Relaxed structures from a DFT study of Zn on Mo's site in free-standing monolayer 2H-MoSe2

They can include metastable forms and reference structures, such as a clean host or a free molecule. Learned potentials proposed many of the starting structures, and made any amorphous part.

A slab (Mo35Se72Zn, charge +1, net moment 1 μB), relaxed in HSE06:
108
Lattice="19.6876 0 0 -9.8438 17.05 0 0 0 19" pbc="T T F"
Se 6.556 1.896 7.846
Se 9.844 1.896 7.846
Se 13.132 1.896 7.849
Se -0.001 2.09 7.828
Se 4.921 4.731 7.848
Se 8.202 4.731 7.849
Se 11.485 4.731 7.85
Se 14.765 4.731 7.85
Se -1.658 4.822 7.835
Se 1.655 4.823 7.833
Se -3.289 7.598 7.846
Se -0.001 7.615 7.846
Se 3.288 7.598 7.846
Se 6.563 7.57 7.846
Se 9.843 7.565 7.847
Se 13.123 7.569 7.847
Se -4.915 10.409 7.844
Se -1.64 10.43 7.845
Se 1.639 10.43 7.845
Se 4.914 10.41 7.844
Se 8.199 10.399 7.848
Se 11.488 10.398 7.847
Se -6.532 13.217 7.837
Se 6.53 13.219 7.838
Se -3.271 13.255 7.848
Se 0 13.264 7.845
Se 3.27 13.255 7.849
Se -8.119 16.032 7.828
Se 8.12 16.031 7.833
Se -4.883 16.085 7.838
Se -1.635 16.105 7.85
Se 4.884 16.086 7.841
Se 3.241 1.882 7.871
Se 16.443 1.881 7.875
Se 9.842 13.235 7.853
Se 1.635 16.104 7.85
Mo 6.567 0.003 9.501
Mo 9.843 0.007 9.5
Mo 13.119 0.002 9.503
Zn 0.003 0.056 9.471
Mo 4.916 2.838 9.501
Mo 8.2 2.836 9.499
Mo 11.486 2.836 9.501
Mo 14.771 2.839 9.504
Mo -1.641 2.976 9.505
Mo 1.64 2.976 9.503
Mo -3.293 5.71 9.502
Mo -0.001 5.731 9.502
Mo 3.291 5.71 9.501
Mo 6.559 5.679 9.499
Mo 9.843 5.675 9.499
Mo 13.127 5.678 9.501
Mo -1.645 8.544 9.5
Mo 1.643 8.544 9.5
Mo 4.927 8.525 9.5
Mo 8.201 8.509 9.499
Mo 11.485 8.509 9.5
Mo 14.76 8.524 9.501
Mo 6.549 11.341 9.501
Mo 9.844 11.338 9.5
Mo 13.137 11.339 9.501
Mo -3.28 11.364 9.5
Mo -0.001 11.374 9.5
Mo 3.278 11.364 9.5
Mo 8.16 14.125 9.499
Mo 11.526 14.126 9.498
Mo -4.908 14.197 9.5
Mo -1.636 14.208 9.5
Mo 1.635 14.208 9.501
Mo 4.907 14.198 9.502
Mo -6.507 16.986 9.501
Mo 6.506 16.987 9.507
Se 3.242 1.881 11.132
Se 16.442 1.882 11.136
Se 9.843 13.236 11.145
Se 6.556 1.897 11.154
Se 9.843 1.896 11.154
Se 13.13 1.897 11.156
Se 0.001 2.082 11.169
Se 4.922 4.732 11.152
Se 8.202 4.731 11.15
Se 11.483 4.731 11.151
Se 14.764 4.733 11.155
Se -1.658 4.824 11.172
Se 1.656 4.824 11.171
Se -3.29 7.599 11.156
Se 0 7.617 11.155
Se 3.288 7.599 11.154
Se 6.563 7.569 11.153
Se 9.843 7.565 11.152
Se 13.122 7.569 11.154
Se -4.916 10.41 11.157
Se -1.64 10.43 11.154
Se 1.639 10.43 11.155
Se 4.914 10.409 11.157
Se 8.2 10.399 11.153
Se 11.487 10.398 11.153
Se -6.535 13.22 11.162
Se 6.534 13.22 11.164
Se -3.271 13.255 11.152
Se -0.001 13.264 11.155
Se 3.27 13.254 11.153
Se -8.135 16.04 11.158
Se 8.131 16.037 11.162
Se -4.884 16.085 11.164
Se -1.635 16.105 11.151
Se 1.633 16.104 11.152
Se 4.882 16.084 11.167

A slab (Mo35Se72Zn, net moment 2 μB), relaxed in HSE06:
108
Lattice="19.6876 0 0 -9.8438 17.05 0 0 0 19" pbc="T T F"
Se 6.574 1.897 7.849
Se 9.854 1.894 7.848
Se 13.141 1.89 7.847
Se 0.024 2.046 7.834
Se 4.933 4.745 7.849
Se 8.214 4.734 7.849
Se 14.778 4.724 7.847
Se -1.64 4.805 7.832
Se 1.666 4.808 7.833
Se -3.283 7.592 7.847
Se 0.003 7.607 7.846
Se 3.288 7.597 7.843
Se 6.569 7.574 7.849
Se 9.851 7.57 7.849
Se 13.13 7.57 7.848
Se -4.917 10.414 7.846
Se -1.642 10.426 7.845
Se 1.634 10.424 7.845
Se 4.908 10.404 7.843
Se 8.201 10.405 7.849
Se 11.488 10.409 7.849
Se -6.541 13.238 7.838
Se 3.257 13.244 7.846
Se 6.512 13.204 7.833
Se -3.276 13.258 7.848
Se -0.007 13.259 7.845
Se 8.084 16.006 7.834
Se -8.151 16.073 7.839
Se -4.892 16.096 7.838
Se -1.634 16.102 7.846
Se 1.628 16.097 7.848
Se 4.862 16.068 7.832
Se 3.286 1.899 7.863
Se 16.464 1.861 7.876
Se 11.495 4.73 7.85
Se 9.842 13.255 7.863
Mo 9.844 0.001 9.499
Zn 19.643 0.026 9.501
Mo 8.216 2.841 9.499
Mo 11.498 2.834 9.499
Mo 14.785 2.831 9.496
Mo 4.938 2.851 9.5
Mo -1.599 2.957 9.496
Mo 1.688 2.958 9.502
Mo -3.281 5.7 9.498
Mo 0.006 5.724 9.499
Mo 3.299 5.72 9.501
Mo 6.573 5.684 9.5
Mo 9.854 5.678 9.499
Mo 13.139 5.676 9.499
Mo -4.923 8.525 9.499
Mo -1.641 8.54 9.499
Mo 1.644 8.539 9.499
Mo 4.924 8.524 9.5
Mo 8.208 8.516 9.5
Mo 11.492 8.514 9.499
Mo 6.54 11.333 9.5
Mo 9.844 11.348 9.5
Mo -6.551 11.353 9.499
Mo -3.279 11.364 9.499
Mo -0.005 11.37 9.499
Mo 3.271 11.357 9.5
Mo 8.126 14.109 9.501
Mo -8.158 14.156 9.5
Mo -4.913 14.204 9.498
Mo -1.638 14.208 9.499
Mo 1.627 14.201 9.499
Mo 4.89 14.183 9.5
Mo -6.495 17.037 9.5
Mo -3.264 17.047 9.499
Mo 3.267 17.042 9.498
Mo 6.484 16.957 9.496
Se 3.287 1.898 11.139
Se 13.143 1.891 11.149
Se 16.464 1.861 11.116
Se 8.214 4.734 11.15
Se 11.496 4.73 11.148
Se 14.778 4.722 11.149
Se 9.851 7.57 11.15
Se 11.489 10.408 11.15
Se -3.277 13.259 11.148
Se 9.843 13.254 11.138
Se 6.575 1.896 11.15
Se 9.854 1.894 11.151
Se 0.023 2.045 11.165
Se 4.934 4.745 11.151
Se -1.641 4.803 11.164
Se 1.665 4.81 11.168
Se -3.283 7.591 11.15
Se 0.002 7.607 11.153
Se 3.288 7.598 11.156
Se 6.569 7.574 11.151
Se 13.131 7.569 11.151
Se -4.917 10.415 11.152
Se -1.643 10.427 11.153
Se 1.633 10.424 11.153
Se 4.908 10.403 11.157
Se 8.202 10.405 11.151
Se -6.54 13.239 11.16
Se 3.257 13.245 11.153
Se 6.511 13.204 11.168
Se -0.007 13.259 11.153
Se 8.085 16.007 11.165
Se -8.15 16.072 11.162
Se -4.891 16.094 11.16
Se -1.634 16.101 11.152
Se 1.629 16.098 11.151
Se 4.864 16.07 11.164

A slab (Mo35Se72Zn, net moment 2 μB), relaxed in HSE06:
108
Lattice="19.6876 0 0 -9.8438 17.05 0 0 0 19" pbc="T T F"
Se 0.022 2.046 7.839
Se -1.643 4.803 7.842
Se 1.663 4.811 7.837
Se 3.286 7.599 7.849
Se 4.906 10.404 7.849
Se -6.54 13.236 7.84
Se 6.508 13.204 7.837
Se 8.079 16.006 7.833
Se -8.14 16.066 7.826
Se -4.889 16.095 7.84
Se 4.862 16.071 7.842
Se 3.286 1.902 7.862
Se 6.574 1.897 7.853
Se 9.853 1.895 7.854
Se 13.141 1.891 7.856
Se 16.462 1.862 7.89
Se 4.932 4.746 7.853
Se 8.213 4.735 7.855
Se 11.494 4.73 7.858
Se 14.777 4.723 7.857
Se -3.284 7.591 7.855
Se 0 7.607 7.853
Se 6.567 7.575 7.854
Se 9.85 7.57 7.854
Se 13.129 7.569 7.854
Se -4.918 10.414 7.852
Se -1.644 10.427 7.851
Se 1.632 10.424 7.852
Se 8.199 10.405 7.853
Se 11.487 10.408 7.853
Se 3.255 13.245 7.853
Se -3.276 13.258 7.854
Se -0.008 13.26 7.851
Se 9.84 13.254 7.862
Se -1.634 16.102 7.852
Se 1.627 16.098 7.855
Mo 9.842 0.002 9.506
Zn 19.639 0.022 9.471
Mo 8.215 2.841 9.505
Mo 11.496 2.834 9.507
Mo 14.783 2.831 9.509
Mo 4.937 2.852 9.502
Mo -1.602 2.957 9.511
Mo 1.688 2.959 9.502
Mo -3.283 5.701 9.507
Mo 0.004 5.724 9.506
Mo 3.297 5.72 9.505
Mo 6.572 5.685 9.505
Mo 9.852 5.678 9.505
Mo 13.137 5.676 9.507
Mo -1.642 8.541 9.506
Mo 1.643 8.539 9.506
Mo 4.922 8.525 9.505
Mo 8.206 8.516 9.504
Mo 11.49 8.515 9.505
Mo 14.763 8.526 9.506
Mo 6.538 11.334 9.505
Mo 9.842 11.348 9.502
Mo -6.553 11.354 9.503
Mo -3.281 11.365 9.505
Mo -0.007 11.37 9.506
Mo 3.27 11.357 9.506
Mo 8.125 14.11 9.501
Mo -8.159 14.157 9.496
Mo -4.915 14.204 9.502
Mo -1.639 14.208 9.505
Mo 1.626 14.202 9.506
Mo 4.888 14.184 9.506
Mo -6.496 17.037 9.496
Mo -3.265 17.048 9.504
Mo 3.265 17.043 9.507
Mo 6.483 16.957 9.509
Se 3.285 1.897 11.138
Se 16.461 1.862 11.131
Se 9.843 13.257 11.137
Se -8.164 16.08 11.15
Se 6.572 1.897 11.154
Se 9.851 1.895 11.157
Se 13.139 1.891 11.159
Se 0.023 2.042 11.165
Se 4.932 4.744 11.155
Se 8.212 4.735 11.155
Se 11.493 4.731 11.155
Se 14.776 4.725 11.159
Se -1.643 4.807 11.174
Se 1.664 4.808 11.172
Se -3.285 7.593 11.158
Se 0.001 7.607 11.16
Se 3.287 7.598 11.162
Se 6.568 7.575 11.156
Se 9.849 7.571 11.155
Se 13.128 7.571 11.157
Se -4.92 10.416 11.158
Se -1.644 10.427 11.16
Se 1.632 10.424 11.16
Se 4.907 10.404 11.162
Se 8.201 10.406 11.155
Se 11.486 10.41 11.154
Se -6.545 13.242 11.162
Se 3.256 13.245 11.16
Se 6.512 13.205 11.172
Se -3.279 13.26 11.154
Se -0.009 13.26 11.16
Se 8.086 16.008 11.167
Se -4.896 16.097 11.162
Se -1.637 16.102 11.158
Se 1.626 16.098 11.158
Se 4.86 16.069 11.173

A slab (Mo35Se72Zn), relaxed in HSE06:
108
Lattice="19.6876 0 0 -9.8438 17.05 0 0 0 19" pbc="T T F"
Se -0.018 2.21 7.653
Se -7.951 15.937 7.664
Se 3.355 1.936 7.801
Se 6.611 1.902 7.906
Se 8.225 4.749 7.942
Se -1.674 4.827 7.889
Se 1.672 4.83 7.867
Se 4.953 4.774 7.906
Se -3.292 7.594 7.948
Se 0 7.618 7.925
Se 3.292 7.611 7.929
Se -4.914 10.404 7.949
Se -1.637 10.423 7.946
Se -6.505 13.191 7.893
Se -3.249 13.243 7.926
Se -4.83 16.084 7.869
Se -1.609 16.096 7.929
Se 16.422 1.833 7.991
Se 9.865 1.896 7.951
Se 13.134 1.891 7.971
Se 11.491 4.736 7.963
Se 14.758 4.725 7.953
Se 6.575 7.596 7.951
Se 9.847 7.584 7.963
Se 13.121 7.576 7.961
Se 1.639 10.428 7.953
Se 4.912 10.416 7.966
Se 8.206 10.43 7.973
Se 11.471 10.419 7.955
Se 3.258 13.248 7.976
Se 6.503 13.224 7.987
Se 0.006 13.255 7.953
Se 9.799 13.306 7.994
Se 8.041 16.011 7.988
Se 1.631 16.096 7.965
Se 4.858 16.068 7.984
Zn 0.2 0.13 8.869
Mo 3.351 0.043 9.434
Mo 1.714 2.883 9.429
Mo 4.942 2.853 9.524
Mo -1.609 2.957 9.53
Mo -0.004 5.713 9.547
Mo -8.091 14.181 9.538
Mo -4.9 14.191 9.55
Mo 6.593 0 9.558
Mo 9.839 0.001 9.604
Mo 8.218 2.849 9.585
Mo 11.491 2.841 9.614
Mo 14.776 2.843 9.617
Mo 3.297 5.711 9.557
Mo 6.577 5.692 9.585
Mo 9.85 5.687 9.608
Mo 13.131 5.683 9.612
Mo 16.396 5.698 9.592
Mo -1.639 8.533 9.595
Mo 1.643 8.53 9.591
Mo 4.921 8.521 9.605
Mo 8.206 8.531 9.615
Mo 11.487 8.53 9.613
Mo 14.764 8.524 9.606
Mo 6.542 11.342 9.631
Mo -3.274 11.365 9.596
Mo -0.005 11.364 9.606
Mo 3.266 11.355 9.621
Mo 9.851 11.375 9.62
Mo 13.132 11.35 9.594
Mo -1.636 14.208 9.592
Mo 1.622 14.201 9.621
Mo 4.872 14.18 9.648
Mo 3.248 17.044 9.63
Mo 8.085 14.146 9.679
Mo 6.447 16.976 9.678
Se -0.006 1.822 10.955
Se -8.267 16.134 10.962
Se 3.269 1.89 11.124
Se 6.552 1.9 11.205
Se 16.47 1.892 11.234
Se 1.652 4.703 11.16
Se 4.921 4.725 11.205
Se 8.201 4.735 11.245
Se -1.626 4.776 11.224
Se 0.006 7.572 11.232
Se 3.277 7.562 11.242
Se -6.522 13.253 11.227
Se -3.284 13.27 11.234
Se 9.871 13.316 11.24
Se -4.944 16.131 11.163
Se -1.657 16.107 11.242
Se 9.836 1.9 11.253
Se 13.132 1.904 11.27
Se 11.487 4.738 11.262
Se 14.777 4.737 11.261
Se -3.278 7.583 11.25
Se 6.563 7.568 11.253
Se 9.847 7.578 11.262
Se 13.127 7.579 11.262
Se -4.915 10.42 11.251
Se -1.645 10.417 11.255
Se 1.625 10.403 11.261
Se 4.901 10.389 11.274
Se 8.215 10.421 11.271
Se 11.492 10.428 11.263
Se 3.233 13.233 11.287
Se 6.482 13.187 11.317
Se -0.022 13.255 11.261
Se 7.987 15.981 11.347
Se 1.603 16.1 11.273
Se 4.815 16.071 11.317

A slab (Mo35Se72Zn, net moment 4 μB), relaxed in HSE06:
108
Lattice="19.6876 0 0 -9.8438 17.05 0 0 0 19" pbc="T T F"
Se 9.851 1.894 7.848
Se 0.034 2.021 7.837
Se 4.933 4.744 7.85
Se -1.643 4.787 7.836
Se 1.658 4.805 7.831
Se -3.283 7.59 7.847
Se 0 7.601 7.849
Se 3.286 7.594 7.846
Se 6.567 7.575 7.849
Se 13.129 7.571 7.848
Se -4.916 10.412 7.848
Se -1.64 10.423 7.846
Se 1.634 10.422 7.846
Se 4.909 10.406 7.846
Se 8.201 10.406 7.85
Se -6.523 13.235 7.817
Se 3.26 13.248 7.848
Se 6.51 13.211 7.832
Se -0.004 13.258 7.846
Se 8.105 16.01 7.836
Se -4.879 16.081 7.817
Se -1.631 16.101 7.847
Se 1.628 16.097 7.847
Se 4.874 16.078 7.837
Se 3.283 1.907 7.868
Se 6.574 1.895 7.851
Se 13.13 1.89 7.851
Se 16.429 1.88 7.872
Se 8.211 4.735 7.851
Se 11.491 4.732 7.85
Se 14.772 4.733 7.851
Se 9.849 7.572 7.851
Se 11.49 10.41 7.851
Se -3.271 13.255 7.852
Se 9.833 13.255 7.868
Se -8.172 16.087 7.931
Mo 9.844 0 9.5
Zn 19.52 0.091 9.507
Mo 8.214 2.839 9.5
Mo 11.49 2.838 9.5
Mo 14.77 2.839 9.501
Mo -1.643 2.935 9.502
Mo 4.942 2.852 9.501
Mo 1.678 2.962 9.501
Mo -3.282 5.705 9.501
Mo 0.006 5.715 9.501
Mo 3.294 5.713 9.501
Mo 6.571 5.686 9.501
Mo 9.851 5.679 9.5
Mo 13.131 5.68 9.5
Mo -4.922 8.524 9.5
Mo -1.643 8.538 9.5
Mo 1.642 8.537 9.501
Mo 4.924 8.523 9.501
Mo 8.205 8.517 9.501
Mo 11.492 8.518 9.5
Mo 6.543 11.34 9.501
Mo 9.844 11.346 9.501
Mo -6.549 11.36 9.5
Mo -3.278 11.361 9.5
Mo -0.004 11.368 9.5
Mo 3.271 11.358 9.501
Mo -8.126 14.113 9.5
Mo 8.116 14.117 9.501
Mo -4.914 14.204 9.5
Mo -1.634 14.208 9.5
Mo 1.628 14.203 9.5
Mo 4.895 14.186 9.501
Mo -6.439 17.031 9.5
Mo -3.269 17.041 9.5
Mo 3.26 17.039 9.501
Mo 6.478 17.005 9.502
Se 3.284 1.906 11.134
Se 6.575 1.894 11.149
Se 16.429 1.881 11.132
Se 11.49 10.41 11.149
Se -3.271 13.255 11.148
Se 9.834 13.255 11.134
Se -8.172 16.087 11.07
Se 9.851 1.894 11.152
Se 13.13 1.89 11.151
Se 0.034 2.024 11.168
Se 4.933 4.744 11.152
Se 8.212 4.734 11.15
Se 11.491 4.732 11.15
Se 14.771 4.734 11.151
Se -1.643 4.789 11.166
Se 1.658 4.805 11.171
Se -3.283 7.59 11.154
Se 0 7.602 11.153
Se 3.286 7.594 11.155
Se 6.567 7.575 11.153
Se 9.85 7.572 11.15
Se 13.129 7.571 11.152
Se -4.916 10.412 11.152
Se -1.641 10.424 11.154
Se 1.634 10.423 11.155
Se 4.909 10.406 11.155
Se 8.202 10.406 11.152
Se -6.522 13.235 11.183
Se 3.259 13.248 11.153
Se 6.51 13.21 11.171
Se -0.004 13.258 11.155
Se 8.102 16.008 11.17
Se -4.878 16.081 11.183
Se -1.631 16.101 11.152
Se 1.628 16.097 11.154
Se 4.872 16.078 11.166

A slab (Mo35Se72Zn), relaxed in HSE06:
108
Lattice="19.6876 0 0 -9.8438 17.05 0 0 0 19" pbc="T T F"
Se 6.574 1.897 7.849
Se 9.852 1.895 7.849
Se 13.141 1.891 7.85
Se 0.018 2.047 7.835
Se 14.777 4.724 7.85
Se -1.643 4.808 7.834
Se 1.662 4.806 7.835
Se -3.285 7.593 7.849
Se 0.001 7.608 7.847
Se 3.287 7.597 7.844
Se 6.568 7.575 7.85
Se 13.129 7.57 7.849
Se -4.918 10.416 7.847
Se -1.644 10.427 7.846
Se 1.633 10.424 7.847
Se 4.908 10.405 7.844
Se 11.488 10.408 7.849
Se -6.542 13.239 7.841
Se 3.256 13.245 7.847
Se 6.513 13.208 7.835
Se -0.008 13.26 7.846
Se 8.079 16.01 7.832
Se -8.158 16.076 7.844
Se -4.893 16.096 7.841
Se -1.635 16.101 7.847
Se 1.626 16.098 7.849
Se 4.859 16.07 7.834
Se 3.286 1.902 7.861
Se 16.463 1.862 7.882
Se 4.933 4.744 7.85
Se 8.212 4.735 7.85
Se 11.494 4.731 7.852
Se 9.85 7.57 7.85
Se 8.201 10.406 7.85
Se -3.278 13.259 7.85
Se 9.841 13.254 7.86
Mo 6.58 -0.001 9.501
Mo 9.841 0.001 9.501
Zn 19.631 0.035 9.502
Mo 4.938 2.849 9.501
Mo 8.215 2.841 9.501
Mo 11.497 2.834 9.501
Mo 14.783 2.831 9.501
Mo -1.6 2.962 9.501
Mo 1.692 2.952 9.501
Mo -3.283 5.702 9.501
Mo 0.003 5.725 9.501
Mo 3.297 5.719 9.501
Mo 6.572 5.684 9.501
Mo 9.852 5.678 9.501
Mo 13.138 5.676 9.501
Mo -4.924 8.526 9.501
Mo -1.642 8.541 9.501
Mo 1.643 8.539 9.501
Mo 4.923 8.524 9.501
Mo 8.207 8.516 9.501
Mo 11.491 8.515 9.501
Mo 6.54 11.335 9.5
Mo 9.845 11.349 9.501
Mo -6.553 11.353 9.501
Mo -3.28 11.366 9.501
Mo -0.006 11.37 9.501
Mo 3.271 11.357 9.501
Mo 8.134 14.11 9.5
Mo -8.162 14.159 9.501
Mo -4.914 14.204 9.501
Mo -1.639 14.208 9.501
Mo 1.626 14.202 9.501
Mo 4.888 14.185 9.501
Mo -6.5 17.039 9.501
Mo 3.264 17.043 9.501
Mo 6.481 16.954 9.5
Se 3.286 1.902 11.141
Se 16.463 1.861 11.119
Se 11.494 4.731 11.149
Se 9.84 13.254 11.141
Se 6.574 1.897 11.152
Se 9.852 1.895 11.152
Se 13.141 1.891 11.152
Se 0.018 2.049 11.168
Se 4.933 4.744 11.151
Se 8.212 4.735 11.151
Se 14.777 4.724 11.152
Se -1.643 4.808 11.168
Se 1.662 4.806 11.166
Se -3.284 7.593 11.152
Se 0.002 7.608 11.154
Se 3.287 7.597 11.157
Se 6.568 7.575 11.152
Se 9.849 7.57 11.151
Se 13.129 7.57 11.152
Se -4.918 10.415 11.154
Se -1.643 10.427 11.155
Se 1.633 10.424 11.155
Se 4.908 10.405 11.157
Se 8.201 10.406 11.151
Se 11.488 10.408 11.152
Se -6.542 13.239 11.161
Se 3.256 13.245 11.154
Se 6.514 13.208 11.166
Se -3.277 13.259 11.151
Se -0.008 13.26 11.155
Se 8.081 16.011 11.168
Se -8.157 16.076 11.158
Se -4.893 16.096 11.161
Se -1.635 16.101 11.154
Se 1.626 16.098 11.152
Se 4.86 16.07 11.167

A slab (Mo35Se72Zn, charge -1, net moment 3 μB), relaxed in r2SCAN+rVV10:
108
Lattice="19.822 0 0 -9.911 17.1663 0 0 0 19" pbc="T T F"
Se 6.606 1.904 7.843
Se 9.91 1.905 7.845
Se 13.214 1.904 7.846
Se -0.002 2.004 7.837
Se -1.662 4.82 7.829
Se 1.658 4.82 7.828
Se 4.953 4.767 7.843
Se 8.257 4.766 7.845
Se 11.562 4.766 7.846
Se 14.866 4.766 7.845
Se -3.307 7.641 7.841
Se -0.002 7.649 7.842
Se 3.304 7.641 7.839
Se 6.606 7.627 7.843
Se 9.909 7.628 7.845
Se 13.213 7.627 7.844
Se -4.946 10.48 7.84
Se -1.649 10.491 7.84
Se 1.646 10.491 7.84
Se 4.942 10.48 7.84
Se 8.256 10.489 7.844
Se 11.562 10.489 7.844
Se -6.565 13.314 7.826
Se -3.286 13.339 7.842
Se -0.001 13.345 7.841
Se 3.283 13.339 7.843
Se 6.562 13.315 7.829
Se -8.169 16.157 7.828
Se -4.905 16.19 7.826
Se -1.64 16.205 7.84
Se 1.638 16.205 7.842
Se 4.902 16.191 7.829
Se 8.168 16.159 7.834
Se 3.282 1.894 7.862
Se 16.537 1.894 7.865
Se 9.908 13.372 7.861
Mo 4.955 2.86 9.499
Mo 8.258 2.857 9.5
Mo 11.561 2.857 9.502
Mo 14.863 2.86 9.502
Mo -1.662 2.958 9.502
Mo 1.659 2.958 9.5
Mo -3.31 5.746 9.501
Mo 3.307 5.746 9.499
Mo 6.605 5.721 9.5
Mo 9.909 5.72 9.501
Mo 13.214 5.721 9.502
Mo -0.002 5.751 9.5
Mo -4.956 8.582 9.501
Mo -1.654 8.593 9.501
Mo 1.651 8.593 9.501
Mo 4.952 8.582 9.5
Mo 8.256 8.581 9.5
Mo 11.563 8.581 9.501
Mo -6.589 11.425 9.5
Mo -3.296 11.435 9.501
Mo -0.002 11.442 9.502
Mo 3.292 11.435 9.502
Mo 6.586 11.425 9.501
Mo 9.909 11.441 9.499
Mo -8.18 14.246 9.496
Mo 8.177 14.246 9.499
Mo -4.93 14.288 9.499
Mo -1.643 14.298 9.501
Mo 1.639 14.298 9.502
Mo 4.927 14.288 9.502
Mo -6.519 17.122 9.496
Mo 6.515 17.122 9.501
Mo -3.281 17.155 9.5
Mo -0.002 17.162 9.502
Mo 3.277 17.156 9.503
Zn 9.907 17.163 9.485
Se 3.282 1.893 11.135
Se 16.537 1.893 11.138
Se 9.91 13.374 11.135
Se 6.604 1.904 11.156
Se 9.909 1.906 11.158
Se 13.213 1.904 11.159
Se -0.002 2.004 11.162
Se -1.661 4.82 11.173
Se 1.659 4.819 11.172
Se 4.952 4.766 11.155
Se 8.257 4.766 11.155
Se 11.561 4.766 11.157
Se 14.866 4.767 11.158
Se -3.307 7.641 11.162
Se -0.001 7.648 11.159
Se 3.304 7.64 11.161
Se 6.606 7.627 11.157
Se 9.909 7.628 11.156
Se 13.212 7.628 11.158
Se -4.947 10.481 11.161
Se -1.65 10.491 11.162
Se 1.646 10.49 11.162
Se 4.943 10.48 11.162
Se 8.257 10.49 11.156
Se 11.562 10.49 11.156
Se -6.568 13.318 11.17
Se -3.288 13.339 11.159
Se -0.002 13.345 11.163
Se 3.284 13.339 11.161
Se 6.565 13.316 11.173
Se -8.18 16.165 11.154
Se -4.908 16.191 11.171
Se -1.642 16.205 11.162
Se 1.637 16.205 11.163
Se 4.904 16.191 11.174
Se 8.175 16.164 11.159

A slab (Mo35Se72Zn, charge -1, net moment 1 μB), relaxed in r2SCAN+rVV10:
108
Lattice="19.822 0 0 -9.911 17.1663 0 0 0 19" pbc="T T F"
Se 6.608 1.905 7.845
Se 9.912 1.907 7.844
Se 13.215 1.906 7.843
Se 0.003 2.003 7.84
Se -1.657 4.819 7.83
Se 1.662 4.821 7.829
Se 4.956 4.768 7.845
Se 8.26 4.767 7.846
Se 11.564 4.768 7.845
Se 14.868 4.769 7.843
Se -3.303 7.642 7.839
Se 0.002 7.649 7.842
Se 3.307 7.642 7.84
Se 6.609 7.628 7.844
Se 9.912 7.629 7.845
Se 13.216 7.629 7.844
Se -4.941 10.481 7.84
Se -1.645 10.491 7.84
Se 1.65 10.492 7.839
Se 4.946 10.481 7.839
Se 8.26 10.491 7.844
Se 11.566 10.491 7.844
Se -6.56 13.315 7.829
Se -3.281 13.339 7.842
Se 0.002 13.345 7.839
Se 3.287 13.34 7.84
Se 6.566 13.317 7.826
Se -8.158 16.155 7.832
Se -4.9 16.19 7.829
Se -1.636 16.206 7.84
Se 1.641 16.206 7.839
Se 4.909 16.193 7.828
Se 8.176 16.163 7.838
Se 3.285 1.894 7.865
Se 16.536 1.898 7.859
Se 9.914 13.374 7.862
Mo 4.958 2.861 9.502
Mo 8.261 2.859 9.501
Mo 11.563 2.859 9.5
Mo 14.866 2.862 9.499
Mo -1.667 2.954 9.5
Mo 1.662 2.96 9.501
Mo -3.308 5.747 9.5
Mo 3.31 5.747 9.501
Mo 6.608 5.722 9.502
Mo 9.912 5.722 9.501
Mo 13.216 5.723 9.5
Mo 0.002 5.752 9.501
Mo -4.952 8.583 9.501
Mo -1.651 8.594 9.501
Mo 1.655 8.594 9.501
Mo 4.955 8.584 9.501
Mo 8.259 8.583 9.501
Mo 11.566 8.583 9.501
Mo -6.585 11.425 9.501
Mo -3.291 11.436 9.501
Mo 0.003 11.443 9.501
Mo 3.296 11.437 9.5
Mo 6.589 11.426 9.499
Mo 9.912 11.442 9.5
Mo -8.175 14.246 9.498
Mo 8.179 14.247 9.498
Mo -4.924 14.287 9.501
Mo -1.638 14.299 9.501
Mo 1.644 14.299 9.5
Mo 4.931 14.289 9.498
Mo -6.513 17.123 9.5
Mo 6.519 17.133 9.498
Zn -9.9 17.158 9.494
Mo -3.275 17.157 9.501
Mo 0.003 17.163 9.5
Mo 3.281 17.158 9.498
Se 3.284 1.893 11.137
Se 16.536 1.897 11.139
Se 9.914 13.375 11.135
Se 6.608 1.905 11.158
Se 9.913 1.907 11.157
Se 13.215 1.906 11.155
Se 0.001 2.005 11.161
Se -1.658 4.819 11.17
Se 1.661 4.822 11.174
Se 4.955 4.768 11.158
Se 8.26 4.768 11.157
Se 11.564 4.768 11.156
Se 14.868 4.769 11.156
Se -3.303 7.641 11.161
Se 0.002 7.649 11.159
Se 3.307 7.643 11.162
Se 6.609 7.629 11.158
Se 9.912 7.63 11.156
Se 13.216 7.629 11.157
Se -4.942 10.48 11.162
Se -1.645 10.491 11.162
Se 1.65 10.492 11.162
Se 4.946 10.482 11.161
Se 8.26 10.492 11.156
Se 11.565 10.491 11.157
Se -6.562 13.316 11.171
Se -3.281 13.339 11.16
Se 0.003 13.346 11.162
Se 3.288 13.341 11.158
Se 6.566 13.318 11.171
Se -8.167 16.159 11.16
Se -4.902 16.191 11.172
Se -1.636 16.206 11.162
Se 1.643 16.206 11.16
Se 4.909 16.193 11.169
Se 8.176 16.164 11.158
